Relaxed surfaces of PtPb4 (Ccce)

Miller indices refer to the conventional cell with roughly a = 6.7 Å, b = 12.1 Å, c = 6.7 Å. A slab's termination, or an adsorbate's site, needn't be the most stable one. Unless it was free, the lattice is the bulk crystal's, which may come from another functional.

A (010) slab (16 Pb and 4 Pt atoms), relaxed in r2SCAN:
20
Lattice="6.7445 0 0 0 6.7287 0 0 0 23.5445" pbc="T T F"
Pb 5.599 0.532 7.254
Pb 1.145 2.832 7.254
Pb 4.517 3.897 7.254
Pb 2.227 6.196 7.254
Pt 3.372 1.682 8.752
Pt 0 5.047 8.752
Pb 1.118 0.553 10.163
Pb 5.627 2.811 10.163
Pb 2.254 3.917 10.163
Pb 4.49 6.176 10.163
Pb 2.254 0.553 13.381
Pb 4.49 2.811 13.381
Pb 1.118 3.917 13.381
Pb 5.627 6.176 13.381
Pt 0 1.682 14.793
Pt 3.372 5.047 14.793
Pb 4.517 0.532 16.291
Pb 2.227 2.832 16.291
Pb 5.599 3.897 16.291
Pb 1.145 6.196 16.291

A (010) slab with Pb2 beyond the crystal's formula (34 Pb and 8 Pt atoms), relaxed in r2SCAN:
42
Lattice="6.7287 0 0 0 13.4889 0 0 0 29.7926" pbc="T T F"
Pb 5.031 6.743 8.623
Pb 3.819 2.133 10.328
Pb 6.24 11.356 10.33
Pb 0.486 1.133 10.365
Pb 6.123 4.371 10.398
Pb 2.699 5.561 10.376
Pb 0.631 7.934 10.373
Pb 3.937 9.117 10.396
Pb 2.845 12.359 10.366
Pt 5.032 6.746 11.74
Pt 5.031 0.001 11.924
Pt 1.683 3.353 11.868
Pt 1.652 10.137 11.868
Pb 2.802 1.132 13.323
Pb 6.192 2.231 13.349
Pb 3.905 4.519 13.297
Pb 0.465 5.641 13.295
Pb 2.866 7.846 13.293
Pb 6.157 8.972 13.296
Pb 3.87 11.26 13.349
Pb 0.531 12.356 13.323
Pb 2.858 2.229 16.443
Pb 0.537 11.258 16.443
Pb 6.198 1.133 16.47
Pb 0.572 4.517 16.497
Pb 3.863 5.643 16.5
Pb 6.264 7.848 16.497
Pb 2.823 8.969 16.496
Pb 3.927 12.356 16.469
Pt 5.076 3.352 17.925
Pt 5.045 10.136 17.924
Pt 1.697 13.488 17.868
Pt 1.697 6.743 18.053
Pb 3.884 1.13 19.426
Pb 2.792 4.372 19.397
Pb 6.098 5.555 19.42
Pb 4.029 7.928 19.417
Pb 0.606 9.117 19.394
Pb 6.243 12.356 19.428
Pb 0.488 2.133 19.462
Pb 2.91 11.356 19.465
Pb 1.698 6.746 21.17

A (010) slab with Pb8 beyond the crystal's formula (32 Pb and 6 Pt atoms), relaxed in r2SCAN:
38
Lattice="9.527 0 0 -0.0223 9.5269 0 0 0 23.5445" pbc="T T F"
Pb 8.991 1.201 7.154
Pb 5.946 2.936 7.18
Pb 1.202 4.274 7.19
Pb 7.71 5.99 7.167
Pb 2.724 1.196 7.341
Pb 4.421 5.999 7.342
Pb 1.306 7.548 7.38
Pb 5.872 9.169 7.369
Pt 3.562 3.602 8.742
Pt 8.344 3.597 8.694
Pt 8.363 8.355 8.694
Pb 4.367 1.121 10.064
Pb 7.61 1.22 10.142
Pb 2.813 6.069 10.115
Pb 5.983 7.485 10.086
Pb 1.196 9.21 10.125
Pb 1.2 2.915 10.225
Pb 5.933 4.27 10.205
Pb 9.067 5.966 10.193
Pb 8.346 0.494 13.339
Pb 3.553 1.848 13.319
Pb 6.669 3.543 13.402
Pb 3.534 5.08 13.419
Pb 1.917 8.222 13.43
Pb 5.19 8.325 13.352
Pb 0.386 3.642 13.481
Pb 8.274 6.806 13.459
Pt 1.19 1.162 14.803
Pt 5.935 1.167 14.85
Pt 5.894 5.935 14.85
Pb 2.029 3.567 16.203
Pb 8.385 5.121 16.176
Pb 3.424 6.743 16.164
Pb 0.309 8.291 16.203
Pb 3.551 0.49 16.354
Pb 8.333 1.827 16.364
Pb 5.289 3.563 16.391
Pb 6.547 8.301 16.378

A (010) slab with Pb16 beyond the crystal's formula (24 Pb and 2 Pt atoms), relaxed in r2SCAN:
26
Lattice="6.7445 0 0 0 6.7287 0 0 0 29.6688" pbc="T T F"
Pb 1.673 1.699 7.577
Pb 5.071 1.665 7.577
Pb 5.046 5.029 7.577
Pb 1.699 5.064 7.577
Pb 0.022 0.009 10.021
Pb 3.35 3.374 10.021
Pb 6.722 3.355 10.021
Pb 3.395 6.719 10.021
Pb 2.222 0.544 13.365
Pb 4.522 2.82 13.365
Pb 1.15 3.908 13.365
Pb 5.594 6.185 13.365
Pt 0 1.682 14.834
Pt 3.372 5.047 14.834
Pb 4.522 0.544 16.303
Pb 2.222 2.82 16.303
Pb 5.594 3.908 16.303
Pb 1.15 6.185 16.303
Pb 6.722 0.009 19.648
Pb 0.022 3.355 19.648
Pb 3.395 3.374 19.648
Pb 3.35 6.719 19.648
Pb 1.673 1.665 22.092
Pb 5.071 1.699 22.092
Pb 1.699 5.029 22.092
Pb 5.046 5.064 22.092

A (010) slab with Pb16 beyond the crystal's formula (32 Pb and 4 Pt atoms), relaxed in r2SCAN:
36
Lattice="9.527 0 0 -0.0223 9.5269 0 0 0 23.5445" pbc="T T F"
Pb 8.715 0.985 7.112
Pb 7.593 5.748 7.119
Pb 5.734 2.575 7.281
Pb 1.046 4.138 7.32
Pb 1.115 7.473 7.322
Pb 5.682 8.766 7.292
Pb 2.446 1.121 7.513
Pb 4.279 5.657 7.471
Pt 8.14 3.355 8.728
Pt 8.158 8.131 8.669
Pb 4.289 0.842 10.045
Pb 2.475 5.88 10.049
Pb 5.616 3.984 10.131
Pb 5.765 7.303 10.123
Pb 7.53 0.982 10.223
Pb 1.066 2.746 10.221
Pb 8.733 5.723 10.238
Pb 1.006 8.915 10.183
Pb 3.686 2.017 13.324
Pb 6.749 3.781 13.321
Pb 5.524 8.567 13.306
Pb 8.663 0.78 13.414
Pb 3.724 5.375 13.361
Pb 8.492 6.988 13.422
Pb 0.463 3.922 13.5
Pb 2.255 8.411 13.496
Pt 6.139 1.409 14.816
Pt 6.099 6.159 14.875
Pb 2.306 3.642 16.031
Pb 0.451 8.633 16.074
Pb 3.706 0.625 16.224
Pb 3.615 6.817 16.222
Pb 8.545 2.189 16.264
Pb 8.575 5.525 16.253
Pb 5.565 3.779 16.432
Pb 6.664 8.542 16.425

A (010) slab with Pb30 beyond the crystal's formula (46 Pb and 4 Pt atoms), relaxed in r2SCAN:
50
Lattice="6.7287 0 0 0 13.4889 0 0 0 29.6688" pbc="T T F"
Pb 1.437 0.841 7.622
Pb 4.619 10.851 7.634
Pb 4.796 0.759 7.728
Pb 1.155 7.523 7.693
Pb 1.246 10.931 7.679
Pb 1.307 4.209 7.826
Pb 4.525 7.406 7.836
Pb 3.273 2.586 9.945
Pb 6.589 2.33 10.122
Pb 6.166 5.643 10.118
Pb 6.314 9.101 10.138
Pb 2.944 9.239 10.112
Pb 6.344 12.488 10.126
Pb 2.938 12.646 10.068
Pb 2.763 5.911 10.2
Pb 6.17 1.134 13.299
Pb 2.783 2.268 13.253
Pb 0.525 4.59 13.284
Pb 0.508 11.247 13.339
Pb 3.891 5.633 13.375
Pb 6.199 7.898 13.399
Pb 3.925 12.304 13.355
Pb 2.809 8.986 13.515
Pt 5.066 3.391 14.745
Pt 1.668 0.006 14.75
Pt 1.662 6.726 14.924
Pt 5.061 10.111 14.918
Pb 3.919 1.13 16.153
Pb 0.53 2.219 16.27
Pb 2.837 4.484 16.294
Pb 2.804 11.301 16.314
Pb 6.22 12.359 16.33
Pb 6.204 5.527 16.385
Pb 3.946 7.848 16.416
Pb 0.559 8.982 16.369
Pb 0.415 1.015 19.53
Pb 3.965 4.205 19.469
Pb 0.14 7.787 19.547
Pb 0.385 11.118 19.543
Pb 3.784 0.878 19.557
Pb 0.563 4.473 19.551
Pb 3.791 10.959 19.601
Pb 3.455 7.531 19.723
Pb 2.203 2.711 21.832
Pb 5.421 5.908 21.843
Pb 1.933 9.358 21.94
Pb 5.573 2.594 21.976
Pb 5.292 9.275 22.047
Pb 5.483 12.675 21.99
Pb 2.109 12.754 22.035
